Relaxed structures from a DFT study of Ruddlesden-Popper Sr3Ti2O7; (001) film at -3% biaxial strain

They can include metastable forms, forms that only their symmetry keeps from distorting, and reference structures, such as a clean host or a free molecule. Many lattices were held, and may come from another functional. Learned potentials proposed many of the starting structures, and made any amorphous part.

A crystal, started in the Ruddlesden–Popper n = 2 structure (Sr3Ti2O7), loosely relaxed in PBEsol while clamped as a (001) film:
{"group": "Aea2", "cell": {"a": 5.331, "b": 5.331, "c": 20.73}, "sites": [["O", "4a", 0, 0, 0.3088], ["O", "4a", 0, 0, 0.5022], ["O", "4a", 0, 0, 0.6954], ["O", "8b", 0.2157, 0.2157, 0.9064], ["O", "8b", 0.2444, 0.2444, 0.0984], ["Sr", "4a", 0, 0, 0.0029], ["Sr", "4a", 0, 0, 0.1877], ["Sr", "4a", 0, 0, 0.8152], ["Ti", "4a", 0, 0, 0.4049], ["Ti", "4a", 0, 0, 0.5994]]}

A crystal, started in the Ruddlesden–Popper n = 2 structure (Sr3Ti2O7), relaxed in PBEsol while clamped as a (001) film:
{"group": "Ccce", "origin": 2, "cell": {"a": 5.331, "b": 20.803, "c": 5.331}, "sites": [["O", "4b", 0, 0.25, 0.75], ["O", "8f", 0, 0.0572, 0.75], ["O", "16i", 0.2159, 0.1542, 0.0341], ["Sr", "4a", 0, 0.25, 0.25], ["Sr", "8f", 0, 0.0633, 0.25], ["Ti", "8f", 0, 0.153, 0.75]]}

A crystal, started in the Ruddlesden–Popper n = 2 structure (Sr3Ti2O7), relaxed in r2SCAN+rVV10 while clamped as a (001) film:
{"group": "Ccce", "origin": 2, "cell": {"a": 5.337, "b": 20.846, "c": 5.337}, "sites": [["O", "4b", 0, 0.25, 0.75], ["O", "8f", 0, 0.0572, 0.75], ["O", "16i", 0.2197, 0.1542, 0.0302], ["Sr", "4a", 0, 0.25, 0.25], ["Sr", "8f", 0, 0.0633, 0.25], ["Ti", "8f", 0, 0.1531, 0.75]]}

A crystal, started in the Ruddlesden–Popper n = 2 structure (Sr3Ti2O7), relaxed in LDA while clamped as a (001) film:
{"group": "Ccce", "origin": 2, "cell": {"a": 5.281, "b": 20.624, "c": 5.281}, "sites": [["O", "4b", 0, 0.25, 0.75], ["O", "8f", 0, 0.0571, 0.75], ["O", "16i", 0.2134, 0.1543, 0.0366], ["Sr", "4a", 0, 0.25, 0.25], ["Sr", "8f", 0, 0.0631, 0.25], ["Ti", "8f", 0, 0.1531, 0.75]]}
